Relaxed structures: amorphous Si37Ge33Te30

A learned potential made each cell by melting and quenching, and DFT then relaxed it at 0 K.

A cell of the glass, with its volume free (33 Ge, 37 Si and 30 Te atoms), relaxed in r2SCAN+rVV10:
100
Lattice="13.9791 0 0 0 13.9791 0 0 0 13.9791" pbc="T T T"
Si 4.933 5.537 0.153
Si 1.277 1.271 0.265
Te 13.954 7.678 0.294
Si 4.564 3.268 0.47
Si 2.211 3.369 0.494
Ge 2.264 11.893 1.295
Si 8.853 3.158 1.631
Si 7.277 1.338 1.797
Te 4.498 8.992 1.929
Si 3.808 6.576 1.977
Ge 11.5 0.144 2.068
Si 1.421 6.53 2.075
Si 1.528 0.018 2.231
Ge 12.639 3.982 2.162
Te 7.672 7.192 2.254
Te 9.716 12.179 2.306
Si 1.084 4.248 2.398
Ge 5.134 2.122 2.523
Te 11.293 6.154 2.588
Ge 1.971 9.803 2.562
Ge 10.838 2.389 2.785
Te 6.208 11.733 3.096
Si 13.483 13.273 3.24
Ge 8.065 4.784 3.281
Te 12.885 10.798 3.358
Ge 7.922 13.724 3.469
Si 3.335 0.781 3.665
Si 5.985 3.77 4.025
Si 4.29 5.326 3.95
Te 0.487 7.569 4.259
Si 2.295 4.114 4.433
Si 4.219 12.674 4.443
Ge 6.672 9.316 4.772
Ge 9.86 5.578 4.852
Te 2.611 10.819 4.941
Te 10.098 2.8 5.235
Te 9.351 8.993 5.281
Ge 2.107 1.934 5.508
Si 1.971 6.124 5.647
Ge 9.051 0.059 5.705
Si 12.134 11.527 5.73
Te 13.328 13.829 5.68
Te 4.373 6.935 5.931
Ge 9.686 11.508 6.057
Ge 5.928 2.811 6.247
Si 5.186 12.742 6.56
Ge 6.862 0.538 6.826
Te 13.045 4.393 6.995
Te 6.273 10.573 7.12
Si 3.734 2.593 7.227
Te 13.291 9.807 7.216
Te 7.631 4.508 7.299
Si 1.125 5.651 7.731
Te 3.165 12.726 8.136
Te 10.826 0.965 8.215
Ge 2.778 4.256 8.697
Te 9.915 6.779 8.686
Te 9.622 11.206 8.843
Ge 4.219 0.949 8.911
Si 6.573 0.68 9.243
Ge 11.805 4.901 9.178
Te 0.926 7.506 9.462
Ge 4.398 8.308 9.462
Ge 12.002 10.158 9.478
Ge 6.506 4.621 9.604
Ge 4.364 5.751 9.85
Si 11.063 2.764 9.971
Si 10.794 13.217 10.092
Te 6.988 8.658 10.355
Ge 8.019 6.265 10.534
Si 11.336 8.03 10.497
Te 6.586 12.395 10.461
Te 13.645 1.835 10.584
Si 1.889 3.279 10.718
Si 12.99 6.395 10.675
Ge 7.046 2.543 10.772
Ge 12.917 12.116 10.784
Ge 3.466 1.516 11.125
Si 9.355 2.523 11.583
Si 9.766 0.28 11.954
Si 3.723 5.985 12.187
Te 3.565 8.524 12.183
Si 5.394 2.101 12.54
Si 7.99 12.925 12.52
Ge 1.718 4.738 12.574
Ge 2.548 13.9 12.707
Si 13.527 5.624 12.825
Si 8.809 6.064 12.776
Te 10.316 8.111 12.835
Te 1.306 11.62 12.808
Si 13.223 1.74 13.15
Ge 6.098 9.088 13.185
Te 11.701 11.441 13.224
Ge 9.791 3.943 13.496
Ge 11.526 0.098 13.585
Ge 6.547 0.349 13.732
Si 12.245 3.856 13.773
Ge 8.924 11.004 13.825
Si 6.86 6.824 13.893
Te 4.52 12.611 13.888

A cell of the glass, with its volume free (33 Ge, 37 Si and 30 Te atoms), relaxed in r2SCAN+rVV10:
100
Lattice="13.9313 0 0 0 13.9313 0 0 0 13.9313" pbc="T T T"
Ge 11.031 4.15 0.109
Te 13.285 0.113 0.301
Si 4.283 8.378 0.434
Ge 1.183 10.439 0.429
Si 1.93 0.151 0.532
Si 13.372 3.878 0.481
Ge 0.401 6.039 0.567
Te 4.424 5.835 0.718
Ge 9.004 2.912 0.832
Te 10.387 6.701 0.806
Si 6.463 11.699 0.88
Ge 12.815 9.698 0.951
Si 12.725 7.376 1.641
Ge 2.254 12.151 1.838
Si 13.725 2.118 1.919
Ge 2.252 6.251 2.145
Te 2.354 2.099 2.165
Ge 4.487 11.284 2.19
Te 8.414 11.482 2.508
Si 4.413 8.923 2.687
Te 6.352 1.228 2.765
Te 1.817 8.842 2.775
Te 12.521 11.207 3.03
Ge 8.539 2.877 3.356
Te 6.593 4.791 3.731
Te 10.6 0.188 3.767
Si 12.629 6.966 3.944
Si 12.582 1.764 3.958
Ge 1.431 12.689 4.117
Si 7.122 13.023 4.055
Si 2.603 5.703 4.436
Si 5.11 11.952 4.361
Te 10.572 5.598 4.535
Si 5.486 2.745 4.703
Ge 12.091 9.23 4.655
Si 3.306 3.527 5.091
Si 0.371 0.698 5.188
Si 11.857 3.519 5.338
Si 0.462 6.179 5.344
Te 9.622 9.652 5.395
Te 3.661 13.691 5.439
Te 6.169 8.103 5.826
Si 3.952 6.885 6.021
Si 5.215 10.442 6.124
Si 1.197 11.327 6.096
Si 1.596 2.416 6.167
Si 10.207 0.169 6.3
Ge 7.845 13.568 6.27
Si 13.87 4.124 6.384
Ge 13.445 9.719 6.577
Ge 6.511 1.725 6.718
Si 10.465 2.433 6.881
Si 0.172 13.219 7.074
Te 4.275 4.665 7.239
Si 0.387 7.621 7.23
Si 3.084 10.438 7.16
Te 8.251 3.574 7.37
Ge 6.738 11.71 7.492
Ge 2.678 8.134 7.614
Si 10.124 9.365 7.819
Ge 11.825 12.979 7.802
Si 12.038 10.595 8.281
Ge 2.627 1.962 8.409
Te 10.355 6.874 8.496
Si 5.011 1.236 8.633
Si 13.448 4.226 8.665
Si 8.211 10.291 8.723
Ge 11.523 2.82 8.974
Ge 13.01 6.588 9.04
Ge 5.389 12.853 9.202
Ge 3.279 11.58 9.285
Te 1.37 13.595 9.369
Te 5.864 6.6 9.616
Si 3.589 7.674 9.775
Ge 1.544 3.839 9.891
Te 11.833 0.456 10.019
Ge 7.277 8.68 10.165
Te 13.336 10.404 10.482
Te 9.133 11.838 10.482
Te 6.066 2.486 10.556
Ge 8.462 4.597 10.834
Ge 9.067 7.111 10.941
Ge 2.528 5.872 10.957
Si 3.593 9.755 10.956
Ge 13.098 7.85 11.192
Ge 6.684 12.383 11.256
Te 11.072 4.136 11.437
Si 5.877 10.128 11.462
Te 1.062 3.017 12.393
Ge 3.692 4.171 12.425
Si 1.126 7.121 12.428
Ge 10.871 8.005 12.383
Te 3.476 13.74 12.522
Si 2.485 9.007 12.915
Ge 5.234 1.845 13.129
Te 7.444 4.505 13.344
Ge 6.842 13.697 13.365
Te 10.714 10.376 13.501
Te 9.43 0.552 13.648
Te 6.686 9.261 13.729

A cell of the glass, with its volume free (33 Ge, 37 Si and 30 Te atoms), relaxed in r2SCAN+rVV10:
100
Lattice="13.9241 0 0 0 13.9241 0 0 0 13.9241" pbc="T T T"
Si 7.628 4.988 0.108
Ge 0.549 8.427 0.205
Si 11.402 11.397 0.174
Si 13.341 0.785 0.312
Te 1.616 4.291 0.28
Ge 2.33 6.779 0.441
Te 5.439 12.252 0.437
Si 9.494 3.643 0.462
Si 9.563 8.179 0.542
Si 9.546 12.806 0.548
Te 1.889 0.565 0.642
Si 11.462 4.829 1.276
Si 7.669 11.776 1.529
Si 6.415 8.145 1.69
Si 11.101 7.067 1.905
Si 8.248 9.538 1.958
Te 6.489 1.25 2.239
Si 8.842 2.17 2.24
Si 6.926 5.913 2.187
Ge 13.089 8.464 2.275
Si 10.217 0.293 2.383
Si 12.32 1.282 2.445
Te 12.529 11.03 2.416
Si 3.271 6.875 2.702
Te 4.38 9.209 2.738
Te 4.766 4.881 3.033
Ge 11.78 3.559 3.315
Te 1.599 2.672 3.416
Si 7.348 13.045 3.502
Te 3.354 12.822 3.989
Si 9.444 3.442 4.089
Ge 8.371 5.603 4.073
Ge 10.21 7.216 4.084
Ge 9.221 9.438 4.154
Te 13.909 0.51 4.259
Si 9.485 13.176 4.391
Ge 3.848 1.492 4.613
Si 13.875 8.107 4.601
Ge 1.983 6.786 4.709
Si 5.639 12.177 4.81
Ge 10.877 11.152 4.92
Si 1.312 4.524 5.242
Si 12.918 4.605 5.214
Ge 5.473 9.805 5.17
Si 12.106 6.804 5.463
Si 7.583 8.862 5.785
Te 6.427 2.492 6.037
Si 7.354 6.477 6.097
Te 0.071 10.22 6.087
Ge 9.003 2.761 6.403
Ge 3.326 9.985 6.364
Ge 9.587 0.293 6.598
Si 3.323 7.575 6.615
Te 2.622 1.274 7.135
Ge 5.968 12.715 7.137
Te 5.081 5.816 7.167
Te 12.054 13.879 7.399
Ge 10.734 10.249 7.495
Te 12.887 3.739 7.579
Ge 1.751 3.957 7.638
Te 9.004 5.232 7.617
Ge 5.165 0.984 7.794
Ge 8.313 9.928 7.833
Te 11.754 7.577 7.925
Ge 8.286 12.571 7.991
Si 0.067 8.848 8.317
Te 4.695 10.805 8.528
Te 1.819 7.035 8.627
Ge 6.657 9.012 9.445
Si 11.612 0.991 9.649
Te 9.7 2.69 9.91
Ge 11.202 10.904 9.897
Te 5.745 0.839 10.393
Te 13.766 2.046 10.448
Ge 13.447 9.953 10.496
Ge 7.891 13.184 10.451
Te 3.133 3.037 10.713
Ge 5.768 3.665 10.682
Te 9.096 7.264 10.653
Te 2.454 12.871 10.723
Ge 7.419 10.834 11.031
Ge 11.22 13.091 11.111
Si 9.559 9.75 11.236
Te 12.792 5.962 11.437
Ge 3.3 10.061 11.398
Si 0.6 11.678 11.913
Te 3.883 7.09 12.25
Si 12.912 8.357 12.281
Si 9.319 13.854 12.341
Ge 3.536 0.872 12.403
Ge 10.079 2.231 12.486
Ge 5.572 10.486 12.512
Ge 12.563 2.427 12.721
Si 12.77 12.835 12.903
Si 8.12 7.016 12.97
Si 10.915 9.389 13.064
Ge 6.052 8.212 13.267
Te 5.665 3.587 13.363
Si 13.113 4.596 13.542
Te 1.924 10.673 13.875

A cell of the glass, with its volume free (33 Ge, 37 Si and 30 Te atoms), relaxed in r2SCAN+rVV10:
100
Lattice="13.9323 0 0 0 13.9323 0 0 0 13.9323" pbc="T T T"
Te 1.973 4.021 0.019
Si 2.293 1.542 0.522
Te 12.39 9.557 0.97
Te 8.439 10.805 1.066
Te 6.787 6.878 1.217
Te 1.577 11.509 1.331
Ge 5.044 12.871 1.326
Te 0.033 1.148 1.542
Ge 9.336 6.979 1.675
Te 9.939 4.375 1.784
Si 8.178 0.896 1.95
Ge 4.09 10.625 1.907
Ge 4.083 1.096 2.095
Te 10.662 0.627 2.159
Ge 5.151 3.379 2.266
Si 7.227 12.757 2.295
Si 10.528 10.271 2.559
Si 0.969 13.306 3.02
Si 10.946 12.398 3.438
Si 7.006 2.323 3.519
Ge 13.64 8.937 3.494
Te 2.187 8.139 3.562
Te 12.188 6.745 3.937
Ge 9.785 8.205 3.914
Si 2.853 0.321 4
Si 8.714 3.897 3.959
Te 3.207 4.199 4.056
Te 6.901 9.463 4.27
Ge 13.091 12.646 4.426
Si 7.397 11.962 4.492
Te 12.441 2.662 4.88
Te 7.379 5.805 4.984
Ge 2.785 9.992 5.332
Si 9.62 12.05 5.306
Ge 12.937 10.422 5.423
Ge 3.604 12.478 5.382
Si 2.997 2.168 5.512
Si 6.731 1.269 5.701
Si 10.159 3.322 5.706
Si 12.442 0.399 6.004
Si 5.912 12.916 6.016
Ge 10.582 9.861 6.187
Ge 12.007 7.191 6.601
Si 8.864 1.62 6.704
Te 4.259 8.26 6.734
Si 6.588 9.39 6.805
Si 10.299 13.736 6.78
Si 4.889 2.146 6.938
Ge 0.915 10.405 6.936
Te 0.655 6.396 6.967
Si 10.718 5.101 7.14
Ge 1.869 12.665 7.195
Si 8.445 5.801 7.308
Te 1.37 2.673 7.447
Si 0.223 0.436 7.576
Te 4.71 4.516 7.916
Si 6.33 11.496 7.874
Te 8.051 8.1 8.387
Si 7.123 4.458 8.678
Te 11.401 10.531 8.73
Ge 8.133 2.312 8.827
Si 10.255 12.758 8.887
Si 4.55 1.04 9.029
Ge 3.484 9.066 9.167
Ge 1.029 9.464 9.209
Ge 3.17 12.988 9.196
Ge 11.636 4.247 9.293
Ge 0.32 7.128 9.389
Ge 7.943 12.435 9.393
Si 4.651 11.148 9.515
Si 6.773 0.62 9.809
Ge 13.539 0.519 9.923
Te 11.792 6.717 10.333
Ge 9.67 3.285 10.434
Ge 13.506 2.937 10.543
Te 4.303 6.933 10.473
Si 11.303 13.83 10.695
Si 3.631 2.226 10.928
Te 8.119 5.375 10.896
Si 1.478 13.215 10.874
Ge 1.872 6.228 11.033
Ge 1.814 3.797 11.338
Te 0.927 10.835 11.499
Si 7.812 11.294 11.504
Si 5.479 11.276 11.735
Te 8.829 8.979 11.827
Si 10.331 1.656 12.016
Si 6.575 1.022 12.091
Ge 2.846 0.471 12.397
Te 5.404 3.224 12.447
Te 11.534 12.07 12.524
Ge 6.515 7.723 12.667
Ge 5.01 13.323 12.849
Te 12.371 2.811 12.924
Ge 12.538 6.116 12.954
Te 0.933 7.506 13.101
Si 9.092 12.45 13.092
Te 4.461 9.539 13.269
Ge 8.514 0.841 13.447
Ge 10.763 7.825 13.694

A cell of the glass, with its volume free (33 Ge, 37 Si and 30 Te atoms), relaxed in r2SCAN+rVV10:
100
Lattice="13.8616 0 0 0 13.8616 0 0 0 13.8616" pbc="T T T"
Te 0.068 3.206 0.104
Ge 4.17 12.909 0.149
Ge 2.603 0.952 0.493
Ge 6.674 2.277 0.547
Te 0.637 13 0.487
Si 12.668 5.255 0.927
Te 3.058 8.628 0.865
Te 3.755 5.161 0.991
Te 8.565 5.997 1.175
Ge 0.419 9.22 1.214
Si 8.98 1.958 1.285
Te 9.505 13.354 1.734
Ge 4.817 2.902 2.128
Te 4.95 11.395 2.186
Si 10.748 5.209 2.308
Te 0.125 6.798 2.453
Te 10.366 9.761 2.912
Ge 2.891 1.412 3.042
Ge 7.315 12.566 3.064
Ge 9.838 3.163 3.18
Te 1.379 3.724 3.261
Ge 2.294 12.186 3.464
Te 6.079 4.598 3.776
Te 11.654 1.499 4.043
Te 1.916 9.33 4.086
Si 11.299 6.464 4.249
Si 8.373 10.7 4.251
Te 6.635 0.767 4.468
Te 6.514 9.015 4.633
Te 13.312 12.363 4.736
Si 8.235 3.858 4.822
Si 13.416 3.107 4.908
Si 11.536 8.721 4.931
Te 3.688 6.712 5.057
Ge 9.192 5.995 5.392
Si 13.723 9.881 5.43
Te 3.302 2.605 5.729
Si 12.3 4.981 5.788
Te 3.674 11.947 5.8
Si 7.914 7.729 6.325
Te 9.371 11.49 6.465
Si 0.971 2.214 6.566
Si 9.914 9.037 6.665
Ge 6.024 13.299 6.761
Si 0.271 13.771 6.788
Te 0.267 6.178 7.03
Si 8.557 3.376 7.091
Si 10.397 4.866 7.238
Si 4.065 6.735 7.475
Si 1.836 12.228 7.539
Te 8.535 0.92 7.637
Ge 4.376 1.155 7.643
Ge 0.899 9.975 7.657
Ge 6.445 6.666 8.026
Te 12.142 0.729 8.246
Si 1.07 4.012 8.176
Si 6.903 4.275 8.529
Ge 3.014 8.705 8.495
Si 10.86 8.546 8.748
Te 5.193 10.225 8.745
Ge 3.276 4.837 8.811
Si 4.893 3.094 8.935
Si 2.877 13.677 8.998
Ge 10.983 12.327 9.177
Ge 10.755 6.181 9.255
Ge 13.028 9.498 9.348
Te 8.832 9.615 10.079
Ge 4.547 12.366 10.119
Ge 8.272 1.375 10.178
Ge 13.763 3.771 10.23
Ge 7.183 7.45 10.254
Si 7.946 3.824 10.628
Si 1.449 0.468 10.729
Ge 13.086 1.459 10.675
Si 12.652 5.804 10.695
Si 2.443 7.837 10.689
Ge 6.114 0.325 10.815
Si 8.965 5.89 10.837
Ge 0.095 7.844 10.816
Ge 12.777 11.453 10.77
Si 4.819 2.283 11.128
Si 3.197 5.655 11.128
Te 9.742 13.365 11.295
Ge 1.118 12.229 11.869
Ge 1.621 3.976 11.952
Si 2.742 1.856 12.079
Ge 3.48 11.472 12.114
Si 5.838 7.911 12.264
Ge 3.709 9.075 12.267
Ge 6.309 3.66 12.38
Si 9.378 9.002 12.544
Si 5.022 5.662 12.71
Ge 11.802 0.665 12.778
Si 11.993 6.362 12.887
Si 9.729 6.699 12.892
Si 13.158 8.385 13.025
Te 11.485 10.402 13.031
Te 10.274 2.856 13.162
Te 6.641 13.645 13.342
Te 7.193 9.573 13.706

A cell of the glass, with its volume free (33 Ge, 37 Si and 30 Te atoms), relaxed in r2SCAN+rVV10:
100
Lattice="13.9764 0 0 0 13.9764 0 0 0 13.9764" pbc="T T T"
Si 2.474 4.617 0.037
Ge 10.53 1.04 0.385
Te 0.673 10.009 0.351
Si 2.079 2.363 0.498
Te 12.85 13.513 0.616
Si 2.955 10.978 0.807
Si 4.845 7.332 1.425
Te 13.655 6.725 1.797
Ge 8.137 9.17 1.793
Ge 3.524 5.403 2.036
Si 4.227 9.495 2.044
Te 2.633 13.072 1.978
Te 5.665 1.371 2.136
Te 11.278 3.089 2.178
Ge 13.936 1.976 2.285
Te 6.316 11.015 2.27
Te 8.028 5.182 2.401
Te 9.333 13.592 2.416
Ge 10.764 6.298 2.566
Ge 6.803 7.433 2.737
Si 4.663 3.471 3.128
Te 10.376 9.073 3.086
Si 1.569 5.941 3.324
Ge 10.093 1.553 3.966
Ge 0.663 3.856 4.15
Ge 6.599 4.131 4.329
Si 3.72 9.063 4.253
Te 0.023 0.386 4.633
Ge 0.792 11.523 4.597
Si 1.858 7.716 4.778
Si 5.788 8.032 4.856
Te 13.584 8.795 5.052
Te 3.054 2.953 5.206
Te 3.66 11.471 5.195
Ge 8.337 2.71 5.318
Ge 11.475 0.236 5.588
Te 11.264 5.704 5.58
Ge 10.645 10.517 5.605
Te 8.158 11.458 5.715
Ge 5.885 5.864 5.859
Ge 13.348 4.2 6.286
Ge 6.786 9.432 6.551
Si 9.389 4.434 6.682
Si 3.922 4.893 6.779
Ge 2.339 6.698 6.869
Te 7.479 0.976 7.076
Ge 12.301 2.12 7.121
Ge 0.447 11.604 7.151
Ge 4.477 10.323 7.436
Si 7.657 5.837 7.451
Ge 10.426 8.716 7.465
Ge 0.306 5.84 7.926
Te 11.954 12.199 7.85
Te 3.559 0.192 8.053
Ge 12.86 7.883 8.139
Si 8.111 8.042 8.054
Si 2.915 8.641 8.163
Ge 0.689 9.597 8.555
Si 1.093 13.372 8.715
Te 10.493 3.453 8.773
Ge 13.803 1.457 8.994
Ge 4.631 4.035 8.951
Ge 7.937 2.386 9.191
Ge 10.647 10.373 9.228
Si 6.945 4.562 9.259
Si 4.662 11.981 9.259
Te 8.954 12.264 9.779
Si 3.579 2.071 9.905
Si 4.285 7.976 9.914
Ge 6.681 8.703 9.918
Si 1.309 5.258 10.074
Si 6.723 11.166 10.219
Si 1.36 2.858 10.346
Si 3.618 5.729 10.264
Te 11.948 0.654 10.722
Te 12.031 7.229 10.786
Si 0.429 10.322 10.802
Si 1.147 12.553 10.958
Te 7.216 0.714 11.144
Ge 12.028 9.884 11.183
Si 3.461 12.478 11.217
Te 8.286 5.458 11.27
Ge 4.561 0.648 11.67
Si 0.363 6.688 11.752
Si 7.209 7.662 12.021
Si 3.724 8.806 12.034
Si 1.405 8.758 12.221
Si 13.816 0.039 12.304
Si 0.82 2.132 12.519
Si 4.129 5.261 12.487
Si 4.171 10.955 12.786
Te 6.653 11.425 12.78
Te 12.716 3.579 12.913
Te 5.948 3.657 13.106
Si 5.112 7.277 13.118
Te 10.783 10.519 13.36
Ge 8.95 8.587 13.493
Si 0.302 5.434 13.699
Ge 4.308 1.761 13.873
Te 10.303 6.393 13.855
